Relaxed surfaces of CaAlLiN2 (P21/c)

Miller indices refer to the conventional cell with roughly a = 5.8 Å, b = 6.9 Å, c = 5.8 Å, beta = 90.3°. A slab's termination, or an adsorbate's site, needn't be the most stable one. Unless it was free, the lattice is the bulk crystal's, which may come from another functional.

A (102) slab (16 Al, 16 Ca, 16 Li and 32 N atoms), relaxed in r2SCAN:
80
Lattice="6.8444 0 0 0 12.8911 0 0 0 24.3828" pbc="T T F"
Li 0.729 4.914 7.451
Li 2.694 11.36 7.451
Al 4.335 4.704 7.972
Al 5.931 11.149 7.972
N 2.648 3.98 8.114
N 0.774 10.425 8.114
Ca 4.316 1.705 8.174
Ca 5.95 8.151 8.174
Ca 0.938 2.142 8.251
N 5.85 3.73 8.28
Ca 2.484 8.587 8.251
N 4.417 10.175 8.28
N 6.109 0.009 8.534
N 2.486 0.269 8.523
N 4.157 6.455 8.534
N 0.936 6.714 8.523
Al 2.384 5.683 9.048
Al 1.039 12.128 9.048
Li 6.264 5.621 9.209
Li 4.003 12.067 9.209
Li 2.737 3.43 10.078
Li 0.686 9.876 10.078
Al 5.908 3.422 10.217
Al 4.358 9.867 10.217
N 0.753 2.621 10.659
N 2.669 9.067 10.659
N 4.439 2.409 10.847
N 5.827 8.854 10.847
Ca 5.958 0.488 10.883
Ca 2.548 0.854 10.926
Ca 4.308 6.934 10.883
Ca 0.874 7.299 10.926
N 2.432 5.347 10.971
N 0.99 11.793 10.971
N 6.109 5.102 11.122
N 4.158 11.547 11.122
Al 0.964 4.305 11.59
Al 2.458 10.751 11.59
Li 4.119 4.316 11.713
Li 6.148 10.761 11.713
Li 0.697 2.13 12.669
Li 2.725 8.576 12.669
Al 4.386 2.14 12.793
Al 5.88 8.586 12.793
N 2.687 1.344 13.261
N 0.735 7.789 13.261
N 5.854 1.098 13.412
N 4.413 7.544 13.412
N 1.017 4.037 13.536
Ca 5.97 5.592 13.457
Ca 2.536 5.957 13.499
N 2.405 10.483 13.536
Ca 4.297 12.037 13.457
Ca 0.886 12.403 13.499
N 4.175 3.824 13.724
N 6.092 10.27 13.724
Al 2.486 3.024 14.166
Al 0.936 9.47 14.166
Li 6.159 3.015 14.305
Li 4.108 9.461 14.305
Li 2.842 0.825 15.174
Li 0.58 7.27 15.174
Al 5.806 0.763 15.335
Al 4.461 7.209 15.335
N 2.687 6.436 15.849
N 0.735 12.882 15.849
N 5.908 6.177 15.859
N 4.358 12.623 15.859
N 2.428 2.716 16.103
Ca 4.36 4.304 16.132
N 0.994 9.161 16.103
Ca 5.906 10.75 16.132
Ca 0.894 4.74 16.208
Ca 2.528 11.186 16.208
N 6.07 2.466 16.269
N 4.197 8.911 16.269
Al 0.913 1.742 16.411
Al 2.509 8.188 16.411
Li 4.151 1.532 16.932
Li 6.116 7.977 16.932

A (101) slab (12 Al, 12 Ca, 12 Li and 24 N atoms), relaxed in r2SCAN:
60
Lattice="6.8444 0 0 0 8.1692 0 0 0 27.081" pbc="T T F"
Ca 2.497 1.701 7.517
Li 2.735 4.426 7.584
N 0.85 3.176 7.87
N 4.354 2.887 8.001
Al 5.952 3.75 7.955
N 6.111 5.242 9.086
N 2.483 5.555 9.19
Al 1.044 4.382 9.326
Ca 4.329 6.99 9.351
Li 0.564 1.891 9.511
Li 4.034 4.266 9.462
Ca 0.865 7.295 9.515
N 2.671 0.948 9.741
Al 4.418 1.84 9.655
N 5.823 0.65 10.013
N 0.992 3.42 11.012
N 4.167 3.12 11.09
Al 2.462 2.238 11.234
Li 6.151 2.187 11.408
Ca 5.955 4.943 11.453
Li 2.747 7.99 11.548
Ca 2.54 5.283 11.627
Al 5.884 7.964 11.732
N 0.727 7.021 11.907
N 4.432 6.773 12.029
N 2.42 1.345 12.978
N 6.126 1.11 13.109
Al 0.964 0.165 13.286
Li 4.076 0.129 13.412
Ca 4.296 2.884 13.467
Ca 0.873 3.187 13.613
Li 0.654 5.943 13.669
Al 4.386 5.906 13.795
N 2.703 4.962 13.972
N 5.842 4.727 14.103
N 1.01 7.467 15.052
N 4.149 7.22 15.174
Al 2.462 6.276 15.348
Ca 5.963 0.788 15.454
Li 6.169 6.25 15.533
Ca 2.533 1.129 15.628
Li 2.728 3.884 15.673
Al 5.884 3.833 15.847
N 0.745 2.951 15.991
N 4.415 2.651 16.069
N 2.4 5.421 17.068
N 6.093 5.124 17.34
Al 0.996 4.231 17.426
Li 0.611 1.806 17.619
Li 3.986 4.18 17.57
Ca 4.287 6.946 17.566
Ca 0.907 7.25 17.729
Al 4.466 1.689 17.755
N 5.906 0.516 17.891
N 2.688 0.829 17.995
Al 2.53 2.321 19.126
N 0.932 3.184 19.08
N 4.272 2.895 19.211
Li 6.157 1.645 19.497
Ca 5.92 4.37 19.564

A (11-1) slab (12 Al, 12 Ca, 12 Li and 24 N atoms), relaxed in r2SCAN:
60
Lattice="8.1419 0 0 -4.0486 7.9706 0 0 0 25.1325" pbc="T T F"
Li 3.275 6.255 6.833
Li 1.256 3.832 7.54
Ca -0.909 5.542 7.811
N 1.49 5.845 7.761
N 4.631 5.444 8.05
N -0.548 3.278 8.487
Ca 5.102 3.31 8.688
Al 7.284 1.469 8.766
Al 2.895 5.123 8.818
N 2.598 3.268 9.102
N 5.595 0.885 9.15
Al 1.27 6.974 9.264
Ca 3.051 0.959 9.436
N 0.595 0.963 9.776
Al 0.864 2.883 9.764
Ca -3.114 6.525 10.086
N -0.504 6.623 10.056
Li -0.952 4.551 10.378
N 2.641 6.167 10.426
Li 6.915 0.244 10.742
Li 5.223 1.775 11.053
N 5.53 3.877 11.23
Li 0.943 5.557 11.263
Ca 3.177 3.682 11.412
N 0.505 3.499 11.507
Al -0.776 7.249 11.888
N 3.494 1.201 11.96
Ca 1.069 1.224 12.255
Al -1.242 3.053 12.293
N 6.615 1.193 12.561
N -2.522 6.777 12.571
Al 5.335 4.917 12.84
Ca 3.024 6.746 12.877
Al 4.869 0.722 13.245
N 0.599 6.77 13.173
N 3.588 4.472 13.625
Ca 0.916 4.288 13.721
Li 3.15 2.413 13.869
N -1.437 4.094 13.903
Li -1.13 6.195 14.08
Li -2.822 7.727 14.39
N 1.453 1.804 14.707
Li 5.045 3.419 14.754
Ca 7.208 1.446 15.046
N 4.597 1.347 15.076
Al 3.229 5.087 15.369
N 3.498 7.008 15.357
Ca 1.042 7.012 15.697
Al 2.823 0.997 15.868
N 1.495 4.702 16.03
N -1.502 7.085 15.982
Al 1.199 2.847 16.315
Ca -1.009 4.661 16.445
Al -3.191 6.502 16.367
N 4.641 4.693 16.645
N -0.537 2.526 17.083
Ca 5.003 2.429 17.322
N 2.603 2.126 17.372
Li 2.837 4.139 17.592
Li 0.818 1.716 18.299
